Relaxed structures from a DFT study of Co at the coincidence interface of Ru(0001) with β-Si3N4(0001)

They can include metastable forms and reference structures, such as a clean host or a free molecule. Learned potentials proposed many of the starting structures, and made any amorphous part.

A periodic cell (CoN96Ru149Si72, net moment 0.6 μB), relaxed in r2SCAN with the first 67 atoms held:
318
Lattice="13.5215 0 0 -6.7608 11.71 0 0 0 24.551" pbc="T T T"
Ru 2.24 0.791 0.638
Ru 4.955 5.45 0.638
Ru -3.128 5.488 0.618
Ru -0.438 5.472 0.638
Ru 6.314 7.772 0.618
Ru -3.189 10.163 0.618
Ru 4.944 0.763 0.735
Ru -0.457 0.888 0.662
Ru -1.814 3.144 0.735
Ru 6.22 3.066 0.662
Ru 9.002 3.11 0.68
Ru 7.588 5.405 0.707
Ru -1.715 7.775 0.707
Ru 0.995 7.759 0.662
Ru 3.627 7.806 0.735
Ru -0.434 10.147 0.68
Ru -5.877 10.243 0.707
Ru 4.95 10.166 0.68
Ru 7.614 0.785 0.839
Ru 10.392 0.82 0.839
Ru 3.578 3.05 0.823
Ru 0.849 3.183 0.823
Ru 2.329 5.48 0.823
Ru -4.508 7.808 0.788
Ru 2.273 10.108 0.839
N 11.282 1.07 21.818
N 2.063 1.39 21.819
N 6.953 1.432 21.818
N 4.525 4.998 21.819
N 0.169 5.326 21.819
N 8.827 5.316 21.804
N -2.257 8.893 21.804
N 2.044 9.211 21.818
N 6.948 9.215 21.804
Si 9.543 3.704 21.879
Si -1.563 5.524 21.944
Si 5.563 6.399 21.944
Si 5.194 9.401 21.879
Si -1.219 10.318 21.879
Si -4.003 11.5 21.944
N 4.497 0.027 22.009
Si 5.221 1.648 21.953
Si -1.186 2.462 21.953
N -2.228 3.9 22.009
Si 2.723 7.603 21.953
N 4.488 7.787 22.009
N 9.013 0.001 23.216
Si 10.805 0.17 23.215
Si 7.971 1.469 23.215
N 8.974 2.833 23.203
N 2.252 3.904 23.213
Si 8.375 6.158 23.232
N -4.508 7.808 23.184
Si -2.761 8.08 23.232
Si 7.904 9.185 23.232
Si 1.502 10.075 23.215
N -0.181 10.261 23.203
N 4.724 10.329 23.203
Si 1.597 2.174 23.281
Si 4.079 4.202 23.281
Si 1.082 5.337 23.281
N -0.166 2.264 23.372
N 4.882 2.631 23.372
N -2.109 6.414 23.38
N 6.606 6.427 23.38
N 2.041 6.818 23.372
N -4.501 10.583 23.38
Ru 10.34 3.92 2.741
Ru 4.984 8.602 2.737
Ru -1.805 10.9 2.738
Ru 0.914 1.542 2.781
Ru 3.595 1.509 2.809
Ru 6.289 1.571 2.79
Ru 11.734 1.578 2.791
Ru -0.494 3.939 2.81
Ru 2.253 3.905 2.822
Ru 4.967 3.926 2.781
Ru 7.649 3.89 2.764
Ru -1.828 6.235 2.847
Ru 0.877 6.245 2.781
Ru 9.01 6.203 2.758
Ru 3.656 6.265 2.81
Ru -3.118 8.608 2.759
Ru -0.432 8.588 2.765
Ru 2.258 8.567 2.789
Ru 7.624 8.613 2.758
Ru -4.489 10.916 2.846
Ru 6.3 10.947 2.767
Ru 8.993 1.582 2.867
Ru 6.312 6.27 2.851
Ru 0.894 10.903 2.865
Ru 3.633 10.94 2.866
Ru 2.247 0.777 4.913
Ru 4.958 0.772 4.938
Ru 7.644 0.779 4.938
Ru 10.367 0.794 4.939
Ru 13.064 0.782 4.931
Ru 0.884 3.116 4.929
Ru 3.614 3.115 4.931
Ru 6.306 3.121 4.937
Ru 9.011 3.143 4.928
Ru 11.704 3.121 4.94
Ru -0.457 5.469 4.913
Ru 2.25 5.479 4.931
Ru 4.959 5.463 4.915
Ru 7.661 5.456 4.91
Ru 10.351 5.454 4.927
Ru -1.804 7.815 4.907
Ru 0.9 7.805 4.93
Ru 3.606 7.815 4.944
Ru 6.3 7.818 4.925
Ru 9.009 7.806 4.916
Ru -3.147 10.146 4.925
Ru -0.473 10.14 4.927
Ru 2.259 10.136 4.938
Ru 4.97 10.135 4.929
Ru 7.648 10.147 4.909
Ru 11.734 1.548 7.099
Ru 0.897 1.566 7.098
Ru 3.605 1.582 7.099
Ru 6.311 1.585 7.096
Ru 9.018 1.566 7.098
Ru -0.44 3.89 7.099
Ru 2.249 3.904 7.051
Ru 4.95 3.904 7.096
Ru 7.669 3.908 7.075
Ru 10.368 3.887 7.081
Ru 0.902 6.244 7.095
Ru 3.586 6.239 7.098
Ru 6.312 6.242 7.093
Ru -1.808 6.254 7.085
Ru 9.009 6.258 7.051
Ru -3.175 8.585 7.052
Ru -0.456 8.597 7.069
Ru 2.232 8.58 7.096
Ru 4.944 8.588 7.079
Ru 7.665 8.573 7.05
Ru -4.519 10.927 7.087
Ru -1.797 10.945 7.073
Ru 0.895 10.935 7.091
Ru 3.603 10.924 7.097
Ru 6.298 10.924 7.077
Ru 2.248 0.801 9.17
Ru 7.663 0.795 9.219
Ru 10.37 0.769 9.229
Ru 4.959 0.856 9.215
Ru -1.75 3.079 9.217
Ru 9.007 3.12 9.223
Ru 6.323 3.168 9.25
Ru -0.441 5.459 9.169
Ru 4.951 5.463 9.177
Ru 7.688 5.476 9.191
Ru 10.336 5.467 9.154
Ru 0.854 7.804 9.249
Ru 3.535 7.771 9.218
Ru 6.324 7.787 9.169
Ru 9.007 7.806 9.236
Ru -1.831 7.866 9.154
Ru -3.158 10.135 9.153
Ru 2.233 10.143 9.222
Ru 4.944 10.143 9.223
Ru 7.611 10.088 9.159
Ru -0.448 10.158 9.213
Ru 13.09 0.74 9.256
Ru 0.896 3.086 9.268
Ru 3.63 3.144 9.266
Ru 2.216 5.478 9.264
Ru -1.865 6.284 11.116
Co 6.354 6.272 11.111
Ru -4.528 10.862 11.118
Ru 10.499 3.912 11.224
Ru 4.919 8.428 11.217
Ru -1.881 11.042 11.22
Ru 11.723 1.416 11.293
Ru 9.035 1.517 11.276
Ru 6.425 1.646 11.283
Ru 2.243 3.899 11.263
Ru 4.985 4.017 11.344
Ru 7.651 4.045 11.344
Ru 9.018 6.199 11.307
Ru -3.115 8.644 11.313
Ru -0.553 8.568 11.328
Ru 2.122 8.648 11.292
Ru 7.596 8.567 11.309
Ru 6.381 10.845 11.345
Ru 3.544 10.924 11.276
Ru 0.929 10.982 11.273
Ru 0.976 1.501 11.362
Ru 3.579 1.678 11.388
Ru -0.351 3.898 11.382
Ru 0.827 6.216 11.355
Ru 3.531 6.165 11.371
N 2.114 1.391 13.221
N 4.528 5.038 13.197
N 0.155 5.297 13.221
N 8.659 5.277 13.212
Si 5.662 6.384 13.204
N -2.14 8.767 13.224
N 7.01 9.37 13.221
N 11.32 1.217 13.327
N 6.827 1.38 13.316
Si 5.115 1.544 13.328
Si -1.206 2.615 13.331
Si 9.38 3.718 13.304
Si -1.579 5.591 13.282
Si 2.884 7.553 13.327
N 4.655 7.877 13.339
N 2.185 9.124 13.324
Si 5.301 9.536 13.302
Si -1.14 10.163 13.307
Si -4.041 11.449 13.28
N 11.142 3.98 13.359
N -2.245 11.56 13.357
N 2.267 3.91 14.504
N 9.023 0.002 14.551
Si 10.774 0.257 14.627
Si 7.924 1.389 14.625
Si 1.58 2.3 14.615
Si 4.005 4.123 14.6
Si 1.21 5.305 14.614
Si 8.284 6.205 14.626
N -4.5 7.807 14.569
Si -2.746 7.973 14.637
Si 8.001 9.246 14.634
Si 1.611 10.068 14.627
N -0.166 2.525 14.724
N 4.68 2.497 14.717
N 8.938 2.83 14.705
N -2.039 6.393 14.745
N 6.562 6.384 14.699
N 2.277 6.704 14.72
N -0.146 10.225 14.705
N 4.751 10.366 14.703
N -4.507 10.65 14.744
N 4.524 0.005 16.107
N 11.277 1.058 16.114
N 2.03 1.436 16.095
N 6.978 1.425 16.111
Si 5.228 1.627 16.138
Si -1.198 2.475 16.142
Si 9.503 3.713 16.113
N 11.27 3.895 16.109
N 4.521 4.943 16.081
N 0.235 5.343 16.093
N 8.785 5.331 16.081
Si -1.528 5.51 16.142
Si 5.546 6.386 16.111
Si 2.752 7.617 16.139
N 4.507 7.818 16.097
N -2.24 8.848 16.088
N 2.048 9.232 16.115
N 6.991 9.247 16.086
Si 5.232 9.438 16.112
Si -1.195 10.276 16.114
Si -3.998 11.534 16.142
N 9.019 0.002 17.529
Si 10.777 0.195 17.537
Si 7.972 1.427 17.537
Si 1.545 2.291 17.536
N 2.26 3.908 17.514
Si 4.018 4.098 17.527
Si 1.217 5.334 17.535
Si 8.299 6.194 17.52
N -4.502 7.809 17.514
Si -2.744 7.995 17.526
Si 7.979 9.238 17.525
Si 1.547 10.093 17.538
N -0.214 2.462 17.581
N 4.747 2.488 17.576
N 9 2.869 17.55
N -2.01 6.383 17.575
N 6.536 6.365 17.557
N 2.246 6.77 17.578
N -0.215 10.264 17.553
N 4.75 10.294 17.55
N -4.515 10.681 17.575
N 4.507 0.005 19.026
N 11.29 1.037 18.98
N 2.021 1.426 18.982
N 6.984 1.453 18.979
Si 5.223 1.623 19.023
Si -1.205 2.478 19.026
Si 9.515 3.717 18.987
N -2.248 3.906 19.027
N 4.525 4.942 18.975
N 8.776 5.328 18.962
N 0.227 5.351 18.98
Si -1.534 5.521 19.021
Si 5.553 6.381 19.009
Si 2.751 7.617 19.025
N 4.51 7.806 19.022
N -2.237 8.843 18.966
N 2.016 9.226 18.981
N 6.987 9.255 18.964
Si 5.224 9.423 18.986
Si -1.21 10.287 18.988
Si -4.009 11.525 19.021
N 9.015 0.002 20.439
Si 10.778 0.182 20.407
Si 7.977 1.438 20.407
Si 1.541 2.288 20.417
N 9.019 2.869 20.418
N 2.255 3.906 20.439
Si 4.014 4.097 20.413
Si 1.21 5.333 20.417
Si 8.297 6.195 20.394
N -4.507 7.808 20.416
Si -2.752 7.994 20.396
Si 7.976 9.235 20.396
Si 1.529 10.094 20.408
N -0.23 10.282 20.419
N 4.735 10.274 20.418
N -0.215 2.464 20.471
N 4.738 2.488 20.468
N -2.028 6.383 20.465
N 6.54 6.374 20.46
N 2.242 6.764 20.469
N -4.511 10.668 20.465

A periodic cell (CoN96Ru149Si72, net moment 2 μB), relaxed in r2SCAN with the first 67 atoms held:
318
Lattice="13.5215 0 0 -6.7608 11.71 0 0 0 24.551" pbc="T T T"
Ru 2.24 0.791 0.638
Ru 4.955 5.45 0.638
Ru -3.128 5.488 0.618
Ru -0.438 5.472 0.638
Ru 6.314 7.772 0.618
Ru -3.189 10.163 0.618
Ru 4.944 0.763 0.735
Ru -0.457 0.888 0.662
Ru -1.814 3.144 0.735
Ru 6.22 3.066 0.662
Ru 9.002 3.11 0.68
Ru 7.588 5.405 0.707
Ru -1.715 7.775 0.707
Ru 0.995 7.759 0.662
Ru 3.627 7.806 0.735
Ru -0.434 10.147 0.68
Ru -5.877 10.243 0.707
Ru 4.95 10.166 0.68
Ru 7.614 0.785 0.839
Ru 10.392 0.82 0.839
Ru 3.578 3.05 0.823
Ru 0.849 3.183 0.823
Ru 2.329 5.48 0.823
Ru -4.508 7.808 0.788
Ru 2.273 10.108 0.839
N 11.282 1.07 21.818
N 2.063 1.39 21.819
N 6.953 1.432 21.818
N 4.525 4.998 21.819
N 0.169 5.326 21.819
N 8.827 5.316 21.804
N -2.257 8.893 21.804
N 2.044 9.211 21.818
N 6.948 9.215 21.804
Si 9.543 3.704 21.879
Si -1.563 5.524 21.944
Si 5.563 6.399 21.944
Si 5.194 9.401 21.879
Si -1.219 10.318 21.879
Si -4.003 11.5 21.944
N 4.497 0.027 22.009
Si 5.221 1.648 21.953
Si -1.186 2.462 21.953
N -2.228 3.9 22.009
Si 2.723 7.603 21.953
N 4.488 7.787 22.009
N 9.013 0.001 23.216
Si 10.805 0.17 23.215
Si 7.971 1.469 23.215
N 8.974 2.833 23.203
N 2.252 3.904 23.213
Si 8.375 6.158 23.232
N -4.508 7.808 23.184
Si -2.761 8.08 23.232
Si 7.904 9.185 23.232
Si 1.502 10.075 23.215
N -0.181 10.261 23.203
N 4.724 10.329 23.203
Si 1.597 2.174 23.281
Si 4.079 4.202 23.281
Si 1.082 5.337 23.281
N -0.166 2.264 23.372
N 4.882 2.631 23.372
N -2.109 6.414 23.38
N 6.606 6.427 23.38
N 2.041 6.818 23.372
N -4.501 10.583 23.38
Ru 10.341 3.921 2.738
Ru 4.985 8.603 2.737
Ru -1.804 10.901 2.738
Ru 0.916 1.541 2.776
Ru 3.596 1.508 2.806
Ru 6.291 1.57 2.788
Ru 11.735 1.579 2.789
Ru -0.494 3.942 2.806
Ru 2.254 3.905 2.822
Ru 4.969 3.928 2.778
Ru 7.65 3.891 2.764
Ru -1.825 6.235 2.846
Ru 0.877 6.246 2.778
Ru 9.012 6.203 2.758
Ru 3.659 6.265 2.807
Ru 6.312 6.271 2.845
Ru -3.116 8.609 2.758
Ru -0.431 8.588 2.765
Ru 2.259 8.568 2.787
Ru 7.626 8.614 2.758
Ru -4.486 10.918 2.846
Ru 6.301 10.948 2.764
Ru 8.995 1.583 2.865
Ru 0.895 10.903 2.865
Ru 3.634 10.941 2.864
Ru 2.25 0.779 4.918
Ru 4.962 0.772 4.935
Ru 7.647 0.779 4.936
Ru 10.37 0.795 4.935
Ru 13.067 0.783 4.927
Ru 0.887 3.117 4.924
Ru 3.617 3.116 4.926
Ru 6.31 3.121 4.928
Ru 9.015 3.144 4.925
Ru 11.707 3.122 4.936
Ru -0.453 5.47 4.918
Ru 2.253 5.48 4.925
Ru 4.962 5.464 4.92
Ru 7.666 5.458 4.908
Ru 10.356 5.454 4.924
Ru -4.508 7.808 4.907
Ru -1.8 7.816 4.905
Ru 0.902 7.808 4.928
Ru 3.609 7.818 4.935
Ru 6.303 7.82 4.923
Ru -3.143 10.147 4.923
Ru -0.47 10.142 4.925
Ru 2.261 10.138 4.936
Ru 4.973 10.136 4.925
Ru 7.65 10.15 4.907
Ru 9.021 6.264 7.048
Ru -3.17 8.586 7.048
Ru 7.675 8.578 7.048
Ru 0.901 1.564 7.085
Ru 3.613 1.581 7.091
Ru 6.316 1.585 7.098
Ru 9.022 1.566 7.095
Ru 11.739 1.55 7.098
Ru -0.439 3.892 7.091
Ru 2.255 3.906 7.053
Ru 4.959 3.903 7.084
Ru 7.672 3.902 7.071
Ru 10.377 3.888 7.074
Ru 0.905 6.249 7.084
Ru 3.59 6.245 7.09
Ru 6.319 6.244 7.085
Ru -1.8 6.256 7.084
Ru -0.451 8.599 7.069
Ru 2.235 8.583 7.097
Ru 4.942 8.591 7.075
Ru -4.512 10.929 7.085
Ru -1.793 10.947 7.074
Ru 0.898 10.936 7.091
Ru 3.606 10.926 7.094
Ru 6.304 10.927 7.068
Ru 2.252 0.811 9.165
Ru 7.667 0.797 9.223
Ru 10.377 0.772 9.223
Ru 4.967 0.858 9.216
Ru -1.742 3.08 9.216
Ru 0.916 3.099 9.229
Ru 3.621 3.149 9.231
Ru 9.021 3.117 9.217
Ru 6.328 3.163 9.249
Ru -0.426 5.454 9.167
Ru 2.224 5.467 9.229
Ru 4.935 5.452 9.166
Ru 7.728 5.457 9.157
Ru 10.352 5.47 9.151
Ru -4.507 7.808 9.237
Ru 0.86 7.806 9.249
Ru 3.536 7.779 9.215
Ru 6.321 7.817 9.152
Ru -1.827 7.868 9.155
Ru -3.151 10.135 9.152
Ru 2.239 10.146 9.222
Ru 4.95 10.15 9.216
Ru 7.621 10.098 9.157
Ru -0.449 10.159 9.215
Ru -0.425 0.747 9.251
Ru -1.841 6.282 11.113
Ru 6.365 6.266 11.114
Ru -4.517 10.881 11.112
Co 2.255 3.904 11.195
Ru 10.522 3.916 11.227
Ru 4.89 8.451 11.228
Ru -1.884 11.056 11.227
Ru 11.729 1.419 11.291
Ru 0.979 1.529 11.349
Ru 9.042 1.509 11.274
Ru 6.431 1.645 11.291
Ru 4.954 3.988 11.349
Ru 7.674 4.008 11.335
Ru 0.836 6.206 11.348
Ru 9.044 6.187 11.309
Ru -3.113 8.643 11.311
Ru -0.544 8.554 11.328
Ru 7.595 8.596 11.311
Ru 2.127 8.653 11.291
Ru 3.548 10.937 11.271
Ru 6.396 10.87 11.332
Ru 0.934 10.979 11.271
Ru 3.557 1.683 11.374
Ru -0.315 3.898 11.375
Ru 3.525 6.143 11.372
N 2.105 1.399 13.222
N 4.5 5.029 13.222
N 0.157 5.287 13.221
N 8.663 5.285 13.223
N -2.152 8.768 13.226
N 7.005 9.372 13.225
N 11.313 1.214 13.322
N 6.815 1.387 13.321
Si 5.103 1.554 13.328
Si -1.207 2.613 13.327
Si 9.378 3.724 13.307
Si -1.575 5.586 13.284
Si 5.623 6.378 13.283
Si 2.865 7.548 13.328
N 2.156 9.116 13.322
Si 5.296 9.534 13.307
Si -1.155 10.164 13.309
Si -4.05 11.46 13.284
N 11.141 3.977 13.358
N 4.633 7.88 13.358
N -2.254 11.566 13.358
N 9.014 0.002 14.549
N 2.254 3.905 14.549
Si 10.766 0.257 14.626
Si 7.917 1.391 14.626
Si 1.571 2.301 14.621
Si 3.984 4.116 14.621
Si 1.205 5.298 14.621
Si 8.276 6.206 14.638
N -4.509 7.807 14.576
Si -2.754 7.971 14.639
Si 7.995 9.246 14.638
Si 1.599 10.066 14.626
N -0.176 2.519 14.725
N 4.668 2.494 14.725
N 8.934 2.831 14.705
N -2.043 6.391 14.744
N 6.554 6.381 14.744
N 2.267 6.702 14.725
N -0.158 10.227 14.705
N 4.744 10.366 14.705
N -4.513 10.651 14.744
N 4.517 0.003 16.111
N 11.268 1.058 16.113
N 2.022 1.431 16.099
N 6.972 1.425 16.113
Si 5.221 1.625 16.142
Si -1.205 2.474 16.142
Si 9.498 3.712 16.116
N 11.263 3.895 16.111
N 4.511 4.941 16.099
N 0.226 5.342 16.098
N 8.781 5.33 16.089
Si -1.534 5.51 16.144
Si 5.536 6.382 16.144
Si 2.743 7.615 16.142
N 4.5 7.816 16.111
N -2.246 8.846 16.09
N 2.041 9.231 16.114
N 6.984 9.248 16.09
Si 5.224 9.437 16.116
Si -1.203 10.275 16.116
Si -4.004 11.533 16.144
N 9.014 0.001 17.529
Si 10.771 0.195 17.538
Si 7.967 1.426 17.538
Si 1.539 2.289 17.539
N 2.253 3.905 17.529
Si 4.009 4.094 17.539
Si 1.211 5.331 17.539
Si 8.296 6.192 17.527
N -4.508 7.808 17.518
Si -2.75 7.994 17.528
Si 7.973 9.237 17.528
Si 1.542 10.092 17.538
N -0.221 2.46 17.581
N 4.74 2.485 17.581
N 8.995 2.868 17.553
N -2.017 6.382 17.578
N 6.533 6.363 17.578
N 2.238 6.769 17.581
N -0.22 10.262 17.553
N 4.744 10.294 17.553
N -4.519 10.678 17.578
N 4.504 0.003 19.029
N 11.286 1.036 18.981
N 2.016 1.423 18.983
N 6.981 1.452 18.981
Si 5.22 1.621 19.026
Si -1.208 2.477 19.026
Si 9.512 3.716 18.988
N -2.252 3.905 19.029
N 4.52 4.941 18.983
N 8.775 5.326 18.967
N 0.222 5.35 18.983
Si -1.538 5.521 19.022
Si 5.548 6.38 19.022
Si 2.747 7.616 19.026
N 4.506 7.805 19.029
N -2.24 8.842 18.967
N 2.013 9.225 18.981
N 6.983 9.255 18.967
Si 5.22 9.422 18.988
Si -1.213 10.286 18.988
Si -4.012 11.523 19.022
N 9.013 0.001 20.439
Si 10.776 0.181 20.407
Si 7.976 1.438 20.407
Si 1.538 2.287 20.418
N 9.018 2.868 20.419
N 2.252 3.905 20.444
Si 4.011 4.095 20.418
Si 1.208 5.332 20.418
Si 8.296 6.195 20.396
N -4.508 7.808 20.417
Si -2.753 7.993 20.397
Si 7.975 9.235 20.397
Si 1.528 10.094 20.408
N -0.232 10.281 20.419
N 4.733 10.274 20.419
N -0.217 2.463 20.471
N 4.736 2.486 20.471
N -2.03 6.382 20.467
N 6.54 6.375 20.467
N 2.239 6.764 20.471
N -4.513 10.667 20.467

A periodic cell (CoN96Ru149Si72, net moment 1.3 μB), relaxed in r2SCAN with the first 67 atoms held:
318
Lattice="13.5215 0 0 -6.7608 11.71 0 0 0 24.551" pbc="T T T"
Ru 2.24 0.791 0.638
Ru 4.955 5.45 0.638
Ru -3.128 5.488 0.618
Ru -0.438 5.472 0.638
Ru 6.314 7.772 0.618
Ru -3.189 10.163 0.618
Ru 4.944 0.763 0.735
Ru -0.457 0.888 0.662
Ru -1.814 3.144 0.735
Ru 6.22 3.066 0.662
Ru 9.002 3.11 0.68
Ru 7.588 5.405 0.707
Ru -1.715 7.775 0.707
Ru 0.995 7.759 0.662
Ru 3.627 7.806 0.735
Ru -0.434 10.147 0.68
Ru -5.877 10.243 0.707
Ru 4.95 10.166 0.68
Ru 7.614 0.785 0.839
Ru 10.392 0.82 0.839
Ru 3.578 3.05 0.823
Ru 0.849 3.183 0.823
Ru 2.329 5.48 0.823
Ru -4.508 7.808 0.788
Ru 2.273 10.108 0.839
N 11.282 1.07 21.818
N 2.063 1.39 21.819
N 6.953 1.432 21.818
N 4.525 4.998 21.819
N 0.169 5.326 21.819
N 8.827 5.316 21.804
N -2.257 8.893 21.804
N 2.044 9.211 21.818
N 6.948 9.215 21.804
Si 9.543 3.704 21.879
Si -1.563 5.524 21.944
Si 5.563 6.399 21.944
Si 5.194 9.401 21.879
Si -1.219 10.318 21.879
Si -4.003 11.5 21.944
N 4.497 0.027 22.009
Si 5.221 1.648 21.953
Si -1.186 2.462 21.953
N -2.228 3.9 22.009
Si 2.723 7.603 21.953
N 4.488 7.787 22.009
N 9.013 0.001 23.216
Si 10.805 0.17 23.215
Si 7.971 1.469 23.215
N 8.974 2.833 23.203
N 2.252 3.904 23.213
Si 8.375 6.158 23.232
N -4.508 7.808 23.184
Si -2.761 8.08 23.232
Si 7.904 9.185 23.232
Si 1.502 10.075 23.215
N -0.181 10.261 23.203
N 4.724 10.329 23.203
Si 1.597 2.174 23.281
Si 4.079 4.202 23.281
Si 1.082 5.337 23.281
N -0.166 2.264 23.372
N 4.882 2.631 23.372
N -2.109 6.414 23.38
N 6.606 6.427 23.38
N 2.041 6.818 23.372
N -4.501 10.583 23.38
Ru 10.342 3.922 2.738
Ru 4.985 8.603 2.742
Ru -1.803 10.902 2.738
Ru 0.916 1.543 2.781
Ru 3.598 1.51 2.809
Ru 6.292 1.571 2.789
Ru 11.736 1.579 2.789
Ru -0.491 3.94 2.809
Ru 2.255 3.905 2.821
Ru 4.97 3.928 2.782
Ru 7.652 3.892 2.765
Ru -1.824 6.236 2.846
Ru 0.88 6.246 2.781
Ru 9.014 6.203 2.759
Ru 3.659 6.265 2.808
Ru 6.315 6.272 2.845
Ru -3.115 8.609 2.759
Ru -0.43 8.589 2.765
Ru 2.26 8.568 2.787
Ru 7.627 8.615 2.758
Ru -4.487 10.917 2.846
Ru 6.303 10.948 2.763
Ru 8.996 1.584 2.866
Ru 0.897 10.903 2.866
Ru 3.634 10.942 2.864
Ru -0.451 0.785 4.931
Ru 2.252 0.779 4.913
Ru 4.963 0.774 4.937
Ru 7.65 0.781 4.938
Ru 10.372 0.797 4.936
Ru 0.89 3.119 4.928
Ru 3.619 3.119 4.931
Ru 6.312 3.123 4.931
Ru 9.018 3.146 4.926
Ru 11.71 3.123 4.938
Ru -0.45 5.471 4.912
Ru 2.256 5.48 4.93
Ru 4.964 5.466 4.92
Ru 7.668 5.458 4.91
Ru 10.359 5.455 4.926
Ru -4.506 7.808 4.907
Ru -1.798 7.817 4.905
Ru 0.904 7.808 4.929
Ru 3.611 7.818 4.937
Ru 6.305 7.821 4.924
Ru -3.141 10.148 4.924
Ru -0.468 10.143 4.927
Ru 2.264 10.137 4.942
Ru 4.975 10.137 4.925
Ru 7.654 10.151 4.916
Ru -3.167 8.588 7.047
Ru 7.678 8.578 7.042
Ru 0.904 1.571 7.097
Ru 3.615 1.587 7.098
Ru 6.319 1.587 7.094
Ru 9.027 1.565 7.096
Ru 11.743 1.552 7.101
Ru -0.43 3.893 7.098
Ru 2.26 3.909 7.05
Ru 4.959 3.906 7.096
Ru 7.677 3.903 7.072
Ru 10.379 3.888 7.075
Ru 0.914 6.248 7.096
Ru 3.593 6.246 7.095
Ru 6.323 6.246 7.088
Ru -1.794 6.257 7.083
Ru 9.025 6.264 7.053
Ru -0.448 8.601 7.068
Ru 2.241 8.582 7.093
Ru 4.943 8.591 7.079
Ru -4.509 10.931 7.088
Ru -1.79 10.948 7.074
Ru 0.903 10.938 7.092
Ru 3.611 10.93 7.094
Ru 6.306 10.927 7.068
Ru 2.256 0.812 9.164
Ru 7.671 0.798 9.222
Ru 10.386 0.772 9.221
Ru 4.97 0.859 9.215
Ru -1.736 3.083 9.217
Ru 9.021 3.113 9.218
Ru -0.421 5.458 9.165
Ru 4.942 5.46 9.169
Ru 7.736 5.456 9.156
Ru 10.36 5.469 9.152
Ru -4.504 7.807 9.231
Ru 0.863 7.807 9.246
Ru 3.563 7.793 9.233
Ru 6.309 7.84 9.155
Ru -1.823 7.871 9.153
Ru -3.147 10.137 9.152
Ru 2.245 10.147 9.222
Ru 4.953 10.131 9.215
Ru 7.623 10.096 9.163
Ru -0.441 10.161 9.213
Ru -0.422 0.743 9.253
Ru 0.91 3.095 9.272
Ru 3.642 3.146 9.269
Ru 6.335 3.168 9.251
Ru 2.235 5.494 9.273
Ru -1.833 6.281 11.111
Ru 6.371 6.287 11.107
Ru -4.51 10.888 11.107
Ru 10.506 3.912 11.223
Co 4.886 8.479 11.216
Ru -1.87 11.046 11.223
Ru 11.735 1.415 11.293
Ru 9.056 1.496 11.272
Ru 6.439 1.648 11.29
Ru 2.269 3.926 11.266
Ru 7.688 4.02 11.339
Ru 9.055 6.194 11.313
Ru -3.124 8.644 11.311
Ru -0.545 8.571 11.325
Ru 7.612 8.585 11.312
Ru 2.115 8.656 11.286
Ru 6.378 10.83 11.347
Ru 3.566 10.918 11.274
Ru 0.938 10.984 11.27
Ru 0.972 1.505 11.358
Ru 3.568 1.662 11.386
Ru -0.336 3.904 11.39
Ru 4.982 4.005 11.36
Ru 0.828 6.228 11.365
Ru 3.56 6.19 11.384
N 2.102 1.39 13.221
N 4.516 5.025 13.221
N 0.146 5.293 13.222
N 8.661 5.285 13.222
N -2.159 8.768 13.226
N 6.984 9.358 13.207
N 11.302 1.217 13.321
N 6.815 1.381 13.323
Si 5.106 1.546 13.329
Si -1.217 2.614 13.328
Si 9.371 3.72 13.307
Si -1.59 5.59 13.283
Si 5.634 6.385 13.273
Si 2.845 7.555 13.324
N 4.614 7.864 13.284
N 2.159 9.127 13.318
Si 5.263 9.528 13.251
Si -1.155 10.16 13.31
Si -4.049 11.45 13.281
N 11.133 3.978 13.358
N -2.254 11.561 13.36
N 2.252 3.905 14.515
N 9.012 0.001 14.551
Si 10.766 0.246 14.619
Si 7.915 1.389 14.628
Si 1.566 2.296 14.616
Si 3.99 4.114 14.616
Si 1.198 5.3 14.617
Si 8.273 6.207 14.636
N 9.005 7.809 14.57
Si -2.762 7.973 14.638
Si 7.979 9.245 14.626
Si 1.596 10.069 14.627
N -0.179 2.519 14.722
N 4.666 2.49 14.724
N 8.928 2.83 14.707
N -2.052 6.392 14.746
N 6.55 6.389 14.741
N 2.26 6.703 14.72
N -0.16 10.223 14.707
N 4.737 10.35 14.682
N -4.524 10.648 14.739
N 4.512 0 16.108
N 11.27 1.048 16.108
N 2.018 1.431 16.094
N 6.968 1.422 16.115
Si 5.218 1.621 16.142
Si -1.209 2.47 16.14
Si 9.494 3.711 16.115
N 11.26 3.892 16.11
N 4.507 4.939 16.095
N 0.224 5.34 16.096
N 8.776 5.329 16.087
Si -1.539 5.508 16.143
Si 5.531 6.382 16.139
Si 2.74 7.615 16.139
N 4.495 7.815 16.095
N -2.252 8.845 16.09
N 2.037 9.23 16.113
N 6.978 9.247 16.082
Si 5.22 9.435 16.099
Si -1.207 10.273 16.116
Si -4.01 11.53 16.139
N 9.012 0 17.529
Si 10.77 0.191 17.534
Si 7.965 1.425 17.538
Si 1.535 2.287 17.536
N 2.25 3.904 17.519
Si 4.008 4.092 17.537
Si 1.208 5.331 17.537
Si 8.292 6.192 17.526
N 9.009 7.807 17.515
Si -2.754 7.993 17.527
Si 7.968 9.236 17.521
Si 1.539 10.092 17.538
N 4.741 10.289 17.543
N -0.223 2.458 17.579
N 4.738 2.483 17.581
N 8.993 2.867 17.552
N -2.019 6.381 17.577
N 6.528 6.363 17.574
N 2.237 6.768 17.578
N -0.224 10.261 17.553
N -4.524 10.679 17.574
N 4.502 0.002 19.027
N 11.285 1.034 18.978
N 2.014 1.423 18.981
N 6.979 1.451 18.981
Si 5.218 1.62 19.026
Si -1.21 2.475 19.025
Si 9.51 3.715 18.988
N -2.253 3.904 19.028
N 4.518 4.939 18.981
N 0.221 5.349 18.982
N 8.772 5.326 18.965
Si -1.54 5.52 19.022
Si 5.545 6.379 19.02
Si 2.745 7.615 19.024
N 4.503 7.804 19.023
N -2.243 8.842 18.966
N 2.011 9.224 18.98
N 6.981 9.254 18.963
Si 5.218 9.421 18.982
Si -1.216 10.285 18.988
Si -4.015 11.523 19.02
N 9.013 0.001 20.439
Si 10.776 0.18 20.407
Si 7.975 1.437 20.408
Si 1.537 2.286 20.417
N 9.017 2.867 20.419
N 2.252 3.904 20.44
Si 4.01 4.095 20.418
Si 1.208 5.332 20.417
Si 8.295 6.195 20.396
N 9.012 7.808 20.416
Si -2.755 7.993 20.397
Si 7.973 9.235 20.395
Si 1.527 10.094 20.407
N -0.233 10.281 20.419
N 4.732 10.273 20.416
N -0.218 2.462 20.469
N 4.735 2.486 20.47
N -2.031 6.382 20.466
N 6.538 6.374 20.465
N 2.239 6.764 20.469
N -4.514 10.667 20.465
